Relaxed structures from a DFT study of the reaction Zr-O + H2 → Zr-H + H-O of one molecule with one Zr-O bond in amorphous ZrO2

They can include metastable forms, forms that only their symmetry keeps from distorting, and reference structures, such as a clean host or a free molecule. Many lattices were held, and may come from another functional. Learned potentials proposed many of the starting structures, and made any amorphous part.

A cell of the film with the gas or its products, at a minimum along the reaction's path (2 H, 72 O and 36 Zr atoms), relaxed in r2SCAN+rVV10:
110
Lattice="10.8604 0.1515 -0.11 0.1508 10.7587 0.045 -0.1126 0.0447 11.4632" pbc="T T T"
O 4.918 6.271 -0.002
O 10.196 8.797 0.18
Zr 8.181 9.214 0.243
O 2.033 2.857 0.34
O 10.062 3.03 0.404
O 0.21 0.538 0.456
Zr 10.333 5.047 0.478
Zr 6.924 5.754 0.566
Zr 3.548 7.519 0.783
H 7.747 1.603 0.872
O 6.687 10.297 1.116
O 6.119 3.826 1.238
O 7.771 7.569 1.292
H 7.637 2.15 1.395
Zr 4.703 10.57 1.359
O 1.776 8.966 1.59
Zr 0.93 1.908 1.744
O 8.58 4.894 1.832
O 10.562 6.727 1.86
O 9.053 10.256 1.858
O 2.761 0.712 2.154
O 2.834 6.262 2.151
Zr 10.633 8.902 2.301
O 0.4 4.026 2.413
O 4.344 8.686 2.456
O 6.209 6.14 2.689
O 5.384 1.07 2.844
Zr 7.433 0.425 2.928
O 10.173 1.782 2.985
Zr 8.52 6.566 3.128
Zr 1.274 5.766 3.231
O 7.586 2.508 3.26
Zr 6.088 3.996 3.301
Zr 9.399 3.575 3.473
O 4.198 3.565 3.629
Zr 2.511 9.112 3.604
O 9.283 8.354 3.668
Zr 3.634 1.67 3.79
O 6.713 9.484 3.84
O 0.77 10.214 3.793
O 1.078 7.693 3.885
Zr 5.484 7.734 4.101
O 1.694 2.323 4.18
O 7.836 4.836 4.242
O 10.178 5.633 4.296
O 3.705 10.438 4.65
O 8.813 10.883 4.687
O 7.414 7.17 4.819
Zr 10.564 0.902 4.933
O 3.536 7.814 4.903
O 1.906 5.234 5.134
O 9.718 2.825 5.333
O 5.221 6.021 5.293
Zr 8.142 9.04 5.359
O 6.231 3.539 5.565
O 3.745 1.901 5.923
Zr 2.1 3.291 6.004
Zr 7.054 5.411 6.056
Zr 10.749 6.21 6.201
O 5.806 8.791 6.16
O 9.786 7.989 6.262
Zr 3.442 6.356 6.384
Zr 4.658 10.472 6.437
O 0.841 1.731 6.637
O 6.051 0.98 6.669
O 10.796 10.363 6.783
O 3.67 4.337 6.897
O 9.036 5 6.896
Zr 5.21 2.902 7.109
O 1.604 6.866 7.197
O 0.749 4.307 7.28
O 8.011 9.7 7.288
Zr 9.972 3.195 7.418
O 7.574 6.942 7.443
O 3.098 10.372 7.69
O 8.812 1.59 7.896
O 6.246 4.681 7.926
O 4.585 7.054 8.006
Zr 9.836 8.967 8.139
Zr 1.082 0.364 8.191
Zr 6.353 8.233 8.291
Zr 7.246 0.558 8.477
O 10.067 6.865 8.604
O 5.498 10.087 8.613
O 2.997 2.051 8.658
O 5.723 1.951 8.959
Zr 8.238 5.572 9.017
O 0.909 8.724 9.021
O 0.429 2.242 9.159
O 9.127 3.779 9.248
O 2.852 5.417 9.252
Zr 1.236 6.645 9.284
Zr 4.918 5.519 9.478
O 10.368 10.702 9.485
Zr 3.894 0.401 9.571
O 7.939 9.302 9.628
O 6.58 6.903 9.828
Zr 2.203 3.496 9.979
O 1.994 0.125 10.081
Zr 9.723 1.842 10.296
O 4.303 3.725 10.297
O 7.714 1.314 10.428
O 6.76 4.511 10.362
O 0.646 5.015 10.481
Zr 5.989 2.72 10.956
O 8.741 6.013 10.952
O 1.923 7.567 10.961
Zr 0.941 9.536 11.032
O 4.566 1.269 11.314
O 4.069 9.424 11.259

A cell of the film with the gas or its products, at a minimum along the reaction's path (2 H, 72 O and 36 Zr atoms), relaxed in r2SCAN+rVV10:
110
Lattice="10.8604 0.1515 -0.11 0.1508 10.7587 0.045 -0.1126 0.0447 11.4632" pbc="T T T"
O 4.939 6.294 -0.013
O 10.234 8.796 0.138
Zr 8.205 9.207 0.198
O 2.03 2.841 0.368
O 10.078 3.032 0.409
O 0.228 0.517 0.458
Zr 10.36 5.047 0.471
Zr 6.95 5.768 0.554
Zr 3.55 7.503 0.78
H 7.223 1.714 1.133
O 6.63 10.115 1.111
O 6.084 3.936 1.307
O 7.85 7.558 1.268
Zr 4.675 10.547 1.335
O 1.786 8.945 1.579
Zr 0.922 1.892 1.758
O 8.607 4.922 1.832
O 10.595 6.732 1.845
O 9.052 10.248 1.8
H 7.413 2.524 2.119
O 2.863 6.229 2.148
O 2.747 0.678 2.164
Zr 10.647 8.903 2.255
O 0.409 4.033 2.433
O 4.327 8.679 2.46
O 6.21 6.246 2.671
Zr 7.397 0.378 2.816
O 5.354 0.995 2.857
O 10.118 1.827 2.958
O 7.513 2.613 3.143
Zr 8.521 6.603 3.124
Zr 1.292 5.779 3.227
Zr 5.945 4.213 3.362
Zr 9.441 3.65 3.476
O 4.118 3.567 3.631
Zr 2.505 9.118 3.598
O 9.31 8.375 3.651
O 0.75 10.233 3.737
Zr 3.634 1.641 3.785
O 6.735 9.469 3.811
O 1.087 7.702 3.879
Zr 5.486 7.774 4.103
O 1.662 2.257 4.179
O 7.829 4.863 4.231
O 10.183 5.648 4.293
O 8.641 0.163 4.573
O 3.687 10.422 4.667
O 7.426 7.194 4.834
Zr 10.557 0.925 4.888
O 3.542 7.799 4.9
O 1.912 5.213 5.119
O 5.234 5.947 5.168
O 9.706 2.842 5.312
Zr 8.181 9.076 5.33
O 6.228 3.538 5.55
O 3.757 1.888 5.912
Zr 2.11 3.277 5.993
Zr 7.071 5.415 6.062
Zr 10.758 6.205 6.21
O 9.796 7.983 6.248
O 5.79 8.783 6.153
Zr 3.462 6.333 6.364
Zr 4.655 10.471 6.443
O 0.83 1.728 6.622
O 6.047 0.978 6.688
O 10.782 10.356 6.751
O 3.69 4.323 6.87
O 9.037 4.981 6.889
Zr 5.226 2.888 7.124
O 1.637 6.845 7.18
O 0.757 4.294 7.262
O 8.015 9.695 7.264
Zr 9.982 3.179 7.42
O 7.593 6.926 7.447
O 3.101 10.38 7.69
O 8.81 1.579 7.862
O 6.271 4.659 7.931
O 4.624 7.003 7.969
Zr 9.842 8.954 8.128
Zr 1.068 0.354 8.167
Zr 6.36 8.214 8.275
Zr 7.261 0.55 8.484
O 3.054 2.088 8.634
O 10.1 6.837 8.566
O 5.506 10.069 8.624
O 5.761 1.952 8.999
Zr 8.248 5.543 9.017
O 0.931 8.709 9.001
O 0.441 2.226 9.149
O 9.142 3.756 9.248
O 2.878 5.394 9.239
Zr 1.257 6.625 9.271
Zr 4.937 5.472 9.501
O 10.389 10.689 9.464
Zr 3.908 0.427 9.554
O 7.974 9.263 9.588
O 6.6 6.874 9.821
Zr 2.249 3.486 10.007
O 1.995 0.166 10.054
Zr 9.745 1.823 10.318
O 7.764 1.254 10.433
O 4.318 3.72 10.372
O 6.79 4.474 10.398
O 0.678 4.998 10.477
O 8.778 6.003 10.93
O 1.922 7.533 10.958
Zr 0.992 9.529 11.007
Zr 6.078 2.666 11.061
O 3.985 9.418 11.246
O 4.589 1.249 11.312

A cell of the film after the reaction (2 H, 72 O and 36 Zr atoms), relaxed in r2SCAN+rVV10:
110
Lattice="10.8604 0.1515 -0.11 0.1508 10.7587 0.045 -0.1126 0.0447 11.4632" pbc="T T T"
O 4.951 6.302 -0.009
O 10.248 8.797 0.118
Zr 8.218 9.219 0.185
O 0.237 0.511 0.45
O 2.04 2.832 0.384
O 10.102 3.032 0.396
Zr 10.369 5.044 0.463
Zr 6.96 5.779 0.551
Zr 3.551 7.505 0.775
O 6.643 10.14 1.083
H 7.254 1.771 1.227
O 6.087 3.951 1.341
O 7.87 7.565 1.255
Zr 4.686 10.546 1.335
O 1.792 8.934 1.564
Zr 0.916 1.885 1.76
O 8.607 4.911 1.834
O 10.597 6.73 1.835
O 9.067 10.249 1.785
O 2.861 6.214 2.126
O 2.745 0.657 2.165
Zr 10.652 8.907 2.233
O 0.407 4.03 2.434
O 4.33 8.682 2.451
O 6.215 6.28 2.656
Zr 7.418 0.447 2.764
O 5.338 0.984 2.854
O 10.07 1.834 2.93
Zr 8.521 6.614 3.12
Zr 1.291 5.783 3.214
Zr 5.902 4.258 3.345
O 7.434 2.517 3.524
Zr 9.426 3.658 3.456
O 4.097 3.566 3.646
O 9.322 8.378 3.64
Zr 2.506 9.125 3.585
O 0.748 10.244 3.707
Zr 3.632 1.628 3.778
O 6.742 9.487 3.798
O 1.092 7.707 3.865
Zr 5.499 7.803 4.097
O 1.64 2.228 4.164
O 7.808 4.872 4.217
O 10.175 5.645 4.284
H 7.29 2.502 4.507
O 8.658 0.18 4.561
O 3.679 10.418 4.673
O 7.432 7.206 4.833
Zr 10.569 0.935 4.872
O 3.548 7.795 4.882
O 1.912 5.214 5.103
O 5.241 5.93 5.133
O 9.715 2.852 5.3
Zr 8.193 9.103 5.3
O 6.252 3.521 5.594
O 3.76 1.889 5.908
Zr 2.114 3.284 5.972
Zr 7.068 5.423 6.062
Zr 10.757 6.205 6.201
O 9.803 7.984 6.237
O 5.778 8.783 6.152
Zr 3.47 6.336 6.349
Zr 4.657 10.478 6.444
O 0.84 1.734 6.615
O 6.049 0.991 6.699
O 10.79 10.361 6.732
O 3.692 4.325 6.854
O 9.035 4.975 6.881
Zr 5.207 2.883 7.174
O 0.762 4.297 7.244
O 1.647 6.838 7.168
O 8.017 9.696 7.246
Zr 9.993 3.18 7.415
O 7.601 6.92 7.446
O 3.11 10.385 7.692
O 8.814 1.582 7.854
O 6.269 4.66 7.946
O 4.635 6.993 7.957
Zr 9.846 8.948 8.111
Zr 1.073 0.353 8.153
Zr 6.365 8.211 8.265
Zr 7.272 0.548 8.487
O 3.103 2.106 8.633
O 10.11 6.826 8.551
O 5.518 10.068 8.626
O 5.782 1.949 9.024
Zr 8.252 5.535 9.016
O 0.936 8.703 8.985
O 0.459 2.227 9.14
O 9.155 3.753 9.245
O 2.891 5.383 9.235
Zr 1.267 6.617 9.258
O 10.403 10.691 9.447
Zr 4.945 5.465 9.514
Zr 3.924 0.426 9.564
O 7.992 9.258 9.571
O 6.609 6.869 9.819
O 2.003 0.178 10.04
Zr 2.273 3.48 10.024
Zr 9.761 1.82 10.313
O 7.785 1.24 10.445
O 4.335 3.725 10.402
O 6.805 4.46 10.421
O 0.696 4.995 10.478
O 8.79 6.002 10.926
O 1.938 7.533 10.937
Zr 1.007 9.527 10.989
Zr 6.116 2.65 11.121
O 3.985 9.427 11.236
O 4.596 1.259 11.32

A cell of the film with the gas or its products, at a minimum along the reaction's path (2 H, 72 O and 36 Zr atoms), relaxed in r2SCAN+rVV10:
110
Lattice="10.8604 0.1515 -0.11 0.1508 10.7587 0.045 -0.1126 0.0447 11.4632" pbc="T T T"
O 2.101 2.795 0.132
O 10.16 8.788 0.201
Zr 8.148 9.227 0.306
O 10.207 3.05 0.429
O 0.232 0.537 0.476
Zr 10.332 5.091 0.487
H 2.97 2.912 0.555
Zr 6.893 5.74 0.569
Zr 3.521 7.491 0.796
O 6.049 3.805 1.224
O 6.709 10.416 1.152
O 7.71 7.562 1.31
Zr 4.703 10.552 1.393
O 1.748 8.896 1.579
Zr 0.933 1.923 1.833
O 8.57 4.891 1.807
O 10.552 6.706 1.882
O 9.06 10.278 1.889
O 2.793 6.172 2.088
O 2.728 0.435 2.231
H 2.632 2.784 2.341
Zr 10.627 8.887 2.333
O 4.345 8.639 2.442
O 0.392 4.018 2.462
O 6.177 6.096 2.694
Zr 7.436 0.433 2.947
O 5.342 1.115 2.876
O 10.198 1.772 2.99
O 7.63 2.484 3.068
Zr 8.508 6.554 3.129
Zr 6.09 3.944 3.299
Zr 1.284 5.751 3.281
Zr 9.395 3.568 3.462
Zr 2.519 9.165 3.586
Zr 3.554 1.72 3.729
O 9.24 8.35 3.662
O 4.246 3.604 3.798
O 6.685 9.474 3.834
O 0.729 10.175 3.794
O 1.104 7.676 3.872
Zr 5.473 7.708 4.108
O 7.828 4.809 4.22
O 10.164 5.636 4.315
O 1.579 2.122 4.403
O 3.678 10.45 4.675
O 8.809 10.877 4.714
O 7.407 7.153 4.816
Zr 10.619 0.934 4.935
O 3.536 7.79 4.899
O 1.856 5.139 5.207
O 9.688 2.828 5.338
O 5.225 6.006 5.335
Zr 8.089 9.053 5.368
O 6.327 3.491 5.574
O 3.792 1.891 5.928
Zr 2.121 3.207 6.133
Zr 7.067 5.403 6.053
Zr 10.748 6.166 6.234
O 9.784 7.958 6.191
O 5.85 8.813 6.155
Zr 3.437 6.336 6.401
Zr 4.653 10.49 6.44
O 6.097 0.95 6.707
O 0.734 1.747 6.739
O 10.869 10.336 6.748
O 3.713 4.317 6.941
O 9.059 4.981 6.914
Zr 5.27 2.875 7.086
O 1.58 6.901 7.171
O 7.565 6.921 7.445
O 8.046 9.642 7.387
Zr 9.935 3.156 7.46
O 0.809 4.269 7.486
O 3.078 10.387 7.7
O 6.276 4.653 7.928
O 8.744 1.599 7.965
O 4.602 7.059 7.99
Zr 9.953 8.974 7.988
Zr 1.096 0.374 8.247
Zr 6.365 8.24 8.315
O 2.861 2.052 8.522
Zr 7.208 0.529 8.574
O 10.086 6.885 8.558
O 5.426 10.064 8.565
O 5.617 1.863 9
Zr 8.23 5.564 9.024
O 0.937 8.775 9.02
O 0.376 2.222 9.226
O 2.841 5.483 9.151
O 9.13 3.79 9.295
Zr 1.229 6.693 9.277
Zr 4.916 5.515 9.449
O 10.303 10.687 9.507
Zr 3.891 0.357 9.607
Zr 2.129 3.578 9.668
O 6.585 6.878 9.82
O 7.641 9.437 9.785
O 1.992 0.128 10.112
O 4.212 3.721 10.206
Zr 9.7 1.829 10.381
O 6.717 4.498 10.366
O 0.66 5.061 10.486
O 7.656 1.463 10.555
O 1.938 7.6 10.936
Zr 5.933 2.713 10.966
O 8.73 6.024 10.952
Zr 0.895 9.546 11.06
O 4.125 9.445 11.238
O 4.467 1.303 11.371
O 4.778 6.301 11.434

A cell of the film after the reaction (2 H, 72 O and 36 Zr atoms), relaxed in r2SCAN+rVV10:
110
Lattice="10.8604 0.1515 -0.11 0.1508 10.7587 0.045 -0.1126 0.0447 11.4632" pbc="T T T"
O 4.524 1.259 -0.028
O 2.13 2.728 0.11
O 10.173 8.796 0.191
H 3.042 2.449 0.33
Zr 8.152 9.232 0.321
O 10.23 3.062 0.406
O 0.207 0.534 0.466
Zr 10.32 5.111 0.494
Zr 6.883 5.733 0.559
Zr 3.51 7.455 0.826
O 6.034 3.794 1.214
O 6.726 10.453 1.156
O 7.702 7.562 1.304
Zr 4.734 10.566 1.484
O 1.763 8.904 1.577
Zr 0.91 1.946 1.793
O 8.562 4.89 1.796
O 10.549 6.707 1.887
O 9.075 10.281 1.898
O 2.78 6.146 2.091
O 2.733 0.442 2.246
Zr 10.637 8.883 2.334
H 2.567 2.791 2.382
O 4.343 8.64 2.44
O 0.378 4.022 2.461
O 6.169 6.096 2.678
O 5.337 1.098 2.919
Zr 7.462 0.438 2.962
O 10.212 1.779 2.991
O 7.629 2.484 3.054
Zr 8.506 6.556 3.119
Zr 6.084 3.945 3.281
Zr 1.28 5.728 3.314
Zr 9.389 3.572 3.466
Zr 2.513 9.178 3.603
O 9.239 8.349 3.653
Zr 3.513 1.746 3.755
O 4.242 3.611 3.765
O 6.696 9.471 3.814
O 0.722 10.169 3.796
O 1.112 7.666 3.865
Zr 5.478 7.718 4.112
O 7.82 4.81 4.206
O 10.163 5.626 4.314
O 1.587 2.109 4.514
O 3.661 10.453 4.709
O 8.813 10.868 4.73
O 7.412 7.149 4.805
Zr 10.623 0.953 4.933
O 3.54 7.8 4.893
O 1.851 5.15 5.247
O 9.623 2.819 5.329
O 5.23 6.024 5.327
Zr 8.089 9.041 5.374
O 6.314 3.491 5.57
O 3.856 1.895 5.922
Zr 7.061 5.397 6.037
O 5.878 8.829 6.132
Zr 10.763 6.155 6.241
O 9.798 7.966 6.165
Zr 2.14 3.173 6.274
Zr 3.43 6.34 6.388
Zr 4.684 10.523 6.457
O 6.145 0.957 6.722
O 0.624 1.774 6.757
O 0.108 10.181 6.836
O 3.774 4.365 6.923
O 9.045 4.988 6.903
Zr 5.284 2.881 7.105
O 1.578 6.935 7.182
O 7.571 6.909 7.422
O 8.088 9.616 7.42
Zr 9.893 3.166 7.452
O 0.754 4.313 7.505
O 3.135 10.502 7.78
O 6.304 4.638 7.933
Zr 10.031 8.991 7.93
O 8.73 1.6 7.996
O 4.613 7.059 7.984
O 2.677 2.309 8.248
Zr 1.118 0.446 8.257
Zr 6.389 8.215 8.309
O 10.099 6.906 8.548
O 5.445 10.008 8.509
Zr 7.201 0.506 8.585
O 5.53 1.755 9.029
Zr 8.228 5.566 9.016
O 0.983 8.801 9.034
O 0.346 2.246 9.242
O 2.834 5.497 9.154
O 9.111 3.798 9.298
Zr 1.235 6.713 9.281
Zr 4.907 5.505 9.428
O 10.325 10.701 9.49
Zr 3.957 0.156 9.727
Zr 2.086 3.605 9.679
O 6.588 6.86 9.813
O 7.576 9.459 9.831
O 2.023 0.208 10.126
O 4.204 3.689 10.139
Zr 9.677 1.834 10.366
O 6.702 4.485 10.365
O 7.629 1.486 10.543
O 0.664 5.077 10.504
O 8.723 6.029 10.946
O 1.964 7.622 10.938
Zr 5.897 2.707 10.952
Zr 0.896 9.571 11.056
O 4.2 9.442 11.223
O 4.766 6.291 11.42

A cell of the film with the gas or its products, at a minimum along the reaction's path (2 H, 72 O and 36 Zr atoms), relaxed in r2SCAN+rVV10:
110
Lattice="10.782 -0.2417 0.271 -0.2384 11.3992 0.0377 0.2715 0.0354 10.8581" pbc="T T T"
Zr 9.64 2.481 0.266
O 2.558 5.737 0.323
Zr 7.726 9.134 0.337
Zr 0.263 10.982 0.51
O 3.315 2.99 0.605
O 10.15 6.354 0.637
Zr 3.817 1.008 0.651
O 5.043 7.687 0.88
O 7.642 7.154 1.026
Zr 0.671 5.171 1.098
O 5.58 4.521 1.213
O 5.678 1.723 1.321
O 9.502 9.484 1.346
Zr 2.859 7.635 1.353
O 1.291 9.259 1.363
O 6.688 10.295 1.812
O 9.499 1.033 1.981
O 9.916 3.702 1.983
O 3.768 10.896 2.029
O 1.341 0.414 2.132
Zr 6.126 6.271 2.119
Zr 7.37 0.96 2.215
O 1.158 6.843 2.207
Zr 3.788 4.012 2.41
Zr 10.349 7.891 2.357
O 3.893 6.159 2.498
H 9.425 6.026 2.638
O 1.792 4.348 2.799
O 3.37 8.604 3.137
Zr 5.153 9.924 3.174
O 7.277 2.766 3.302
H 9.864 6.006 3.288
Zr 2.008 10.257 3.288
O 4.209 2.406 3.465
O 5.748 7.797 3.529
O 7.494 5.836 3.588
O 0.54 8.915 3.744
Zr 10.673 0.999 3.771
Zr 8.709 4.151 3.79
O 6.361 0.277 3.886
O 8.858 8.24 3.873
O 4.99 4.762 4.098
O 1.6 2.141 4.182
Zr 3.891 6.755 4.468
O 9.206 -0.187 4.58
O 10.021 2.688 4.567
O 3.42 10.849 4.668
Zr 5.63 2.884 4.8
Zr 1.098 4.11 4.792
O 10.307 5.292 4.769
O 0.766 11.196 4.783
Zr 7.245 7.792 4.979
O 5.839 9.55 5.178
O 2.379 5.824 5.432
Zr 10.003 9.425 5.41
O 8.119 4.162 5.721
Zr 7.192 11.2 5.747
Zr 2.405 1.205 5.788
O 3.193 8.294 5.759
O 7.175 1.821 5.913
O 4.411 1.611 6.088
O 8.053 9.305 6.147
O 4.995 6.564 6.249
O 2.209 3.25 6.271
O 10.224 7.587 6.448
Zr 4.202 9.953 6.394
O 7.6 6.602 6.55
Zr 9.46 5.654 6.651
O 5.503 3.778 6.774
O 10.538 3.853 6.94
O 0.974 1.347 7.278
Zr 8.464 2.759 7.265
Zr 3.01 6.8 7.295
O 10.377 9.978 7.356
O 2.821 11.035 7.431
O 5.808 11.117 7.415
O 8.613 0.481 7.522
Zr 6.192 5.48 7.648
Zr 4.924 2.169 7.975
Zr 1.065 3.31 8.067
O 4.252 8.806 8.098
O 8.091 4.633 8.182
O 2.144 5.14 8.216
O 1.719 8.1 8.211
Zr 10.522 8.197 8.401
Zr 10.361 0.129 8.636
O 7 2.205 8.65
O 10.138 6.143 8.593
O 3.095 2.669 8.718
O 4.374 6.193 8.761
O 9.851 2.347 8.912
Zr 7.137 0.112 9.098
Zr 2.558 9.857 9.088
O 5.338 3.927 9.334
O 6.812 6.581 9.397
O 0.504 10.086 9.426
Zr 3.39 4.488 9.739
Zr 5.257 7.926 9.734
O 8.996 8.147 9.716
O 5.233 0.945 9.799
O 6.367 9.616 9.908
O 8.631 10.776 9.966
Zr 8.757 6.058 10.083
O 0.357 1.208 10.198
O 0.893 3.928 10.249
O 3.362 8.53 10.402
O 2.511 11.287 10.535
Zr 6.639 3.127 10.734
O 8.401 4.143 10.864
O 8.046 1.572 10.991

A cell of the film with the gas or its products, at a minimum along the reaction's path (2 H, 72 O and 36 Zr atoms), relaxed in r2SCAN+rVV10:
110
Lattice="10.782 -0.2417 0.271 -0.2384 11.3992 0.0377 0.2715 0.0354 10.8581" pbc="T T T"
O 2.542 5.742 0.296
Zr 7.756 9.129 0.386
Zr 0.232 10.929 0.532
Zr 3.812 1.002 0.65
O 3.333 2.993 0.595
O 10.008 6.239 0.889
O 5 7.591 0.899
O 7.55 7.174 1.01
O 5.603 4.541 1.142
Zr 0.701 5.108 1.129
O 5.664 1.754 1.367
Zr 2.848 7.612 1.361
O 1.267 9.205 1.404
O 9.518 9.405 1.408
H 7.927 4.612 1.672
O 6.688 10.294 1.842
H 8.218 5.279 1.886
O 9.495 0.971 1.959
O 9.988 3.593 1.981
O 1.328 0.387 2.128
O 3.77 10.916 2.05
Zr 7.375 0.975 2.229
Zr 6.13 6.24 2.205
O 1.164 6.787 2.248
Zr 3.858 4.009 2.388
O 3.873 6.139 2.531
Zr 10.341 7.798 2.472
O 1.844 4.311 2.776
O 3.381 8.606 3.137
Zr 5.155 9.955 3.209
O 7.343 2.788 3.291
Zr 2.004 10.244 3.297
O 4.216 2.472 3.545
O 5.749 7.827 3.545
O 7.65 6.051 3.717
Zr 10.671 1.026 3.755
Zr 8.774 4.248 3.774
O 0.591 8.871 3.815
O 6.371 0.31 3.908
O 8.893 8.342 3.915
O 5.23 4.814 3.953
O 1.609 2.145 4.16
Zr 3.904 6.821 4.469
O 9.227 -0.145 4.611
O 10.05 2.734 4.556
O 10.323 5.356 4.656
O 3.43 10.845 4.677
Zr 5.724 2.908 4.791
Zr 1.124 4.125 4.756
O 0.778 11.212 4.77
Zr 7.268 7.808 4.998
O 5.858 9.576 5.208
O 2.421 5.83 5.406
Zr 10.034 9.452 5.425
O 8.142 4.191 5.692
Zr 2.44 1.223 5.757
O 3.205 8.32 5.775
Zr 7.218 11.202 5.775
O 7.225 1.834 5.916
O 4.45 1.599 6.078
O 2.234 3.264 6.238
O 5.014 6.57 6.232
O 8.088 9.336 6.184
Zr 4.223 9.986 6.428
O 10.238 7.586 6.463
Zr 9.473 5.673 6.621
O 7.617 6.643 6.593
O 5.523 3.787 6.734
O 10.572 3.898 6.909
O 1.001 1.354 7.247
Zr 8.5 2.772 7.253
Zr 3.037 6.81 7.295
O 10.434 9.967 7.374
O 8.639 0.471 7.542
O 2.838 11.05 7.458
O 5.818 11.155 7.451
Zr 6.205 5.488 7.63
Zr 4.957 2.157 7.948
Zr 1.093 3.317 8.037
O 8.104 4.634 8.143
O 4.268 8.805 8.112
O 2.17 5.144 8.202
O 1.73 8.078 8.23
Zr 10.534 8.183 8.42
Zr 10.406 0.124 8.628
O 7.031 2.207 8.626
O 10.13 6.127 8.612
O 3.117 2.67 8.694
O 4.396 6.202 8.759
O 9.894 2.332 8.878
Zr 7.191 0.115 9.134
Zr 2.569 9.847 9.102
O 5.352 3.924 9.289
O 6.831 6.571 9.383
O 0.521 10.056 9.447
Zr 3.412 4.487 9.724
O 5.282 1.009 9.836
Zr 5.277 7.919 9.773
O 9.052 8.105 9.786
O 6.383 9.615 9.946
O 8.686 10.732 9.963
Zr 8.725 6.039 10.077
O 0.373 1.17 10.199
O 0.896 3.916 10.226
O 3.38 8.543 10.426
O 2.518 11.265 10.555
Zr 6.612 3.064 10.693
O 8.423 4.029 10.734
O 8.02 1.494 10.968
Zr 9.928 2.479 11.093

A cell of the film after the reaction (2 H, 72 O and 36 Zr atoms), relaxed in r2SCAN+rVV10:
110
Lattice="10.782 -0.2417 0.271 -0.2384 11.3992 0.0377 0.2715 0.0354 10.8581" pbc="T T T"
Zr 7.685 9.139 0.336
O 2.495 5.721 0.351
O 10.204 6.404 0.517
Zr 0.202 10.923 0.524
Zr 3.795 1.009 0.614
O 3.291 2.989 0.597
O 5.061 7.711 0.886
Zr 0.572 5.183 1.141
O 7.682 7.152 1.067
O 5.562 4.556 1.173
O 5.654 1.753 1.297
Zr 2.805 7.628 1.348
O 1.243 9.229 1.356
O 9.45 9.417 1.354
O 6.648 10.319 1.8
O 9.469 0.952 1.946
O 9.94 3.547 1.928
O 3.725 10.923 2.029
O 1.278 0.381 2.131
Zr 6.107 6.28 2.138
Zr 7.349 0.997 2.197
O 1.129 6.843 2.248
Zr 10.197 7.74 2.349
Zr 3.773 4.033 2.378
O 3.868 6.175 2.484
H 9.729 5.766 2.659
O 1.787 4.343 2.821
O 3.343 8.608 3.122
O 7.323 2.847 3.239
Zr 5.115 9.957 3.157
Zr 1.937 10.211 3.273
O 4.211 2.45 3.46
O 5.714 7.809 3.535
O 7.493 5.89 3.614
Zr 10.653 1.02 3.745
Zr 8.776 4.27 3.657
O 0.473 8.85 3.734
O 6.334 0.329 3.867
O 8.807 8.222 3.897
O 5.028 4.804 4.043
O 1.626 2.081 4.18
H 0.197 6.453 4.236
O 10.114 2.799 4.472
Zr 3.885 6.77 4.455
O 9.191 -0.153 4.58
O 3.366 10.84 4.671
Zr 5.661 2.907 4.754
Zr 1.18 4.025 4.819
O 10.47 5.437 4.81
O 0.724 11.165 4.762
Zr 7.197 7.785 5.001
O 5.814 9.58 5.156
O 2.38 5.816 5.415
Zr 9.967 9.424 5.389
O 8.283 4.204 5.646
O 3.175 8.291 5.749
Zr 7.171 11.216 5.736
Zr 2.424 1.139 5.779
O 7.218 1.855 5.853
O 4.433 1.605 6.063
O 8.021 9.318 6.139
O 4.987 6.573 6.248
O 2.271 3.201 6.28
Zr 4.192 9.951 6.392
O 10.195 7.575 6.454
O 7.576 6.606 6.585
O 5.545 3.787 6.729
Zr 9.431 5.664 6.723
O 10.58 3.863 6.911
O 0.956 1.332 7.243
Zr 8.464 2.771 7.226
Zr 2.994 6.804 7.291
O 10.356 9.96 7.345
O 2.807 11.031 7.431
O 5.795 11.132 7.396
O 8.594 0.481 7.508
Zr 6.155 5.486 7.668
Zr 4.909 2.188 7.95
Zr 1.067 3.289 8.067
O 4.232 8.806 8.093
O 8.064 4.613 8.151
O 2.132 5.13 8.195
O 1.695 8.093 8.196
Zr 10.494 8.199 8.414
Zr 10.349 0.117 8.611
O 6.98 2.215 8.611
O 10.106 6.138 8.614
O 3.079 2.662 8.729
O 4.341 6.204 8.771
O 9.845 2.334 8.87
Zr 7.127 0.127 9.09
Zr 2.535 9.848 9.092
O 5.305 3.938 9.306
O 6.786 6.566 9.426
O 0.477 10.063 9.419
Zr 5.241 7.93 9.742
O 8.934 8.156 9.692
O 5.213 0.953 9.771
Zr 3.34 4.494 9.754
O 6.336 9.634 9.887
O 8.617 10.773 9.964
Zr 8.743 6.075 10.127
O 0.354 1.167 10.174
O 0.877 3.921 10.224
O 3.342 8.513 10.397
O 2.481 11.266 10.538
Zr 6.627 3.147 10.706
O 8.397 4.149 10.853
O 8.014 1.573 10.951
Zr 9.917 2.468 11.075
